Relaxed structures: F-43m ScPtSb(110) on P42/nmc ZrO2(100)

2 cells of ScPtSb(110) on 3 of ZrO2(100), with [001] along [011]; the film is strained by +0.5% and −1.7% in the plane and +0.6% along its normal. The learned potential PET-MAD placed the film on the substrate, for up to three pairs of terminations. DFT then relaxed up to 6 Å on each side of the interface, with the rest of the substrate held and the rest of the film rigid, and the same atoms of each slab alone.

The interface (66 O, 20 Pt, 20 Sb, 20 Sc and 33 Zr atoms), relaxed in r2SCAN+rVV10:
159
Lattice="3.5958 5.2012 0 -7.1917 5.2012 0 0 0 56" pbc="T T F"
O -5.395 6.178 7.412
O -1.799 6.178 7.412
O 1.797 6.178 7.412
O -1.799 3.429 7.467
O 1.797 3.429 7.467
O -1.799 8.63 7.467
Zr 0 2.107 7.751
Zr -3.596 7.309 7.751
Zr 0 7.309 7.751
Zr -5.393 4.759 9.017
Zr -1.797 4.759 9.017
Zr 1.799 4.759 9.017
O 0.001 0.749 9.271
O -3.597 3.389 9.304
O -0.001 3.389 9.304
O -3.594 5.95 9.271
O 0.001 5.95 9.271
O -3.597 8.59 9.304
O -5.396 4.185 11.08
O -1.8 4.185 11.08
O 1.796 4.185 11.08
O -1.797 1.598 11.235
Zr 0.003 2.546 11.238
O -5.393 6.799 11.235
O -1.797 6.799 11.235
Zr -3.593 7.747 11.238
Zr 0.003 7.747 11.238
O 0 1.041 12.922
O -3.596 3.642 12.922
O 0 3.642 12.922
Zr -5.394 5.201 12.922
Zr -1.798 5.201 12.922
Zr 1.798 5.201 12.922
O -3.596 6.242 12.922
O 0 6.242 12.922
O -3.596 8.843 12.922
O -1.798 1.56 14.72
Zr -3.596 2.601 14.72
Zr 0 2.601 14.72
O -5.394 4.16 14.72
O -1.798 4.16 14.72
O 1.798 4.16 14.72
O -5.394 6.761 14.72
O -1.798 6.761 14.72
Zr -3.596 7.802 14.72
O 0 1.041 16.518
O -3.596 3.642 16.518
O 0 3.642 16.518
Zr -5.394 5.201 16.518
Zr -1.798 5.201 16.518
Zr 1.798 5.201 16.518
O -3.596 6.242 16.518
O 0 6.242 16.518
O -3.596 8.843 16.518
O -1.798 1.56 18.316
Zr -3.596 2.601 18.316
Zr 0 2.601 18.316
O -5.394 4.16 18.316
O -1.798 4.16 18.316
O 1.798 4.16 18.316
O -5.394 6.761 18.316
O -1.798 6.761 18.316
Zr -3.596 7.802 18.316
O 0 1.041 20.114
O -3.596 3.642 20.114
O 0 3.642 20.114
Zr -5.394 5.201 20.114
Zr -1.798 5.201 20.114
Zr 1.798 5.201 20.114
O -3.596 6.242 20.114
O 0 6.242 20.114
O -3.596 8.843 20.114
O -5.419 6.774 21.812
O -1.799 6.837 21.793
Zr -3.616 7.721 21.835
Zr 0.004 2.61 21.86
O -1.847 4.207 21.919
O 1.714 4.166 21.919
Zr 0.021 7.783 21.868
O -1.767 1.545 21.976
O -5.237 4.187 21.956
O -3.57 8.856 23.591
O -0.181 3.543 23.712
O -0.109 6.115 23.705
O -3.652 6.212 23.699
O -3.433 3.535 23.811
Zr -5.319 4.982 23.823
Zr 1.834 5.107 23.815
O 0.185 0.964 23.855
Zr -1.809 4.913 23.986
O -1.821 1.387 25.279
O 1.766 3.726 25.308
Zr -3.589 7.714 25.274
Zr 0.059 2.379 25.396
Zr -0.178 7.416 25.373
O -1.772 8.907 25.406
O -1.933 6.394 25.523
O -1.514 3.839 25.887
O -5.228 6.484 25.944
Sc -1.609 3.923 27.873
Sc -5.215 6.365 27.949
Sb -3.481 9.03 28.101
Pt -0.669 1.317 28.172
Sb 0.22 6.417 28.178
Pt -4.334 3.795 28.27
Sb 0.183 2.617 30.298
Sb -3.411 5.196 30.313
Sc 2 5.151 30.319
Sc -1.619 7.756 30.338
Pt -0.734 5.132 30.398
Pt -4.342 7.738 30.373
Pt -0.717 1.273 32.56
Pt -4.318 3.87 32.575
Sc -1.621 3.85 32.569
Sc -5.216 6.45 32.564
Sb 0.161 6.466 32.585
Sb -3.443 9.065 32.579
Sb 0.159 2.565 34.819
Sb -3.436 5.166 34.819
Pt -0.719 5.169 34.82
Sc 1.985 5.168 34.819
Pt -4.315 7.77 34.82
Sc -1.611 7.768 34.819
Pt -0.719 1.268 37.075
Pt -4.315 3.869 37.075
Sc -1.611 3.867 37.074
Sc -5.207 6.468 37.074
Sb 0.159 6.466 37.073
Sb -3.436 9.067 37.073
Sb 0.159 2.565 39.327
Sb -3.436 5.166 39.327
Pt -0.719 5.169 39.329
Sc 1.985 5.168 39.328
Pt -4.315 7.77 39.329
Sc -1.611 7.768 39.328
Pt -0.719 1.268 41.583
Pt -4.315 3.869 41.583
Sc -1.611 3.867 41.582
Sc -5.207 6.468 41.582
Sb 0.159 6.466 41.582
Sb -3.436 9.067 41.582
Sb 0.159 2.565 43.836
Sb -3.436 5.166 43.836
Pt -0.719 5.169 43.837
Sc 1.985 5.168 43.837
Pt -4.315 7.77 43.837
Sc -1.611 7.768 43.837
Pt -0.73 1.258 46.083
Pt -4.326 3.858 46.083
Sc -1.618 3.851 46.098
Sc -5.214 6.452 46.098
Sb 0.165 6.483 46.077
Sb -3.431 9.084 46.077
Pt -0.777 5.103 48.159
Sc 1.933 5.109 48.248
Pt -4.373 7.703 48.159
Sc -1.663 7.71 48.248
Sb 0.084 2.492 48.524
Sb -3.512 5.092 48.524

The strained slab of F-43m ScPtSb(110) alone (20 Pt, 20 Sb and 20 Sc atoms), relaxed in r2SCAN+rVV10:
60
Lattice="3.5958 5.2012 0 -7.1917 5.2012 0 0 0 34.56" pbc="T T F"
Sb 0.264 6.491 6.962
Sb -3.332 9.091 6.962
Sc -1.478 3.921 7.237
Sc -5.074 6.522 7.237
Pt -0.58 1.346 7.349
Pt -4.176 3.946 7.349
Sb 0.37 2.703 9.409
Pt -0.545 5.245 9.425
Sb -3.226 5.304 9.409
Sc 2.18 5.265 9.376
Pt -4.141 7.846 9.424
Sc -1.416 7.866 9.376
Pt -0.519 1.386 11.649
Pt -4.115 3.987 11.649
Sb 0.36 6.583 11.638
Sb -3.236 9.184 11.638
Sc -1.413 3.976 11.653
Sc -5.009 6.576 11.653
Sb 0.365 2.686 13.892
Sb -3.231 5.287 13.892
Pt -0.513 5.29 13.894
Sc 2.191 5.288 13.893
Pt -4.109 7.891 13.894
Sc -1.405 7.889 13.893
Pt -0.513 1.389 16.148
Pt -4.109 3.99 16.148
Sc -1.405 3.988 16.147
Sc -5.001 6.589 16.147
Sb 0.365 6.587 16.147
Sb -3.231 9.188 16.147
Sb 0.365 2.686 18.401
Sb -3.231 5.287 18.401
Pt -0.513 5.29 18.402
Sc 2.191 5.288 18.401
Pt -4.109 7.891 18.402
Sc -1.405 7.889 18.401
Pt -0.513 1.389 20.657
Pt -4.109 3.99 20.657
Sc -1.405 3.988 20.656
Sc -5.001 6.589 20.656
Sb 0.365 6.587 20.655
Sb -3.231 9.188 20.655
Sb 0.365 2.686 22.91
Sb -3.231 5.287 22.91
Pt -0.513 5.29 22.911
Sc 2.191 5.288 22.91
Pt -4.109 7.891 22.911
Sc -1.405 7.889 22.91
Pt -0.524 1.378 25.156
Pt -4.12 3.979 25.156
Sc -1.412 3.972 25.172
Sc -5.008 6.573 25.172
Sb 0.371 6.604 25.151
Sb -3.225 9.204 25.151
Pt -0.572 5.223 27.233
Pt -4.168 7.824 27.233
Sc 2.138 5.23 27.321
Sc -1.458 7.83 27.321
Sb 0.29 2.612 27.598
Sb -3.306 5.213 27.598
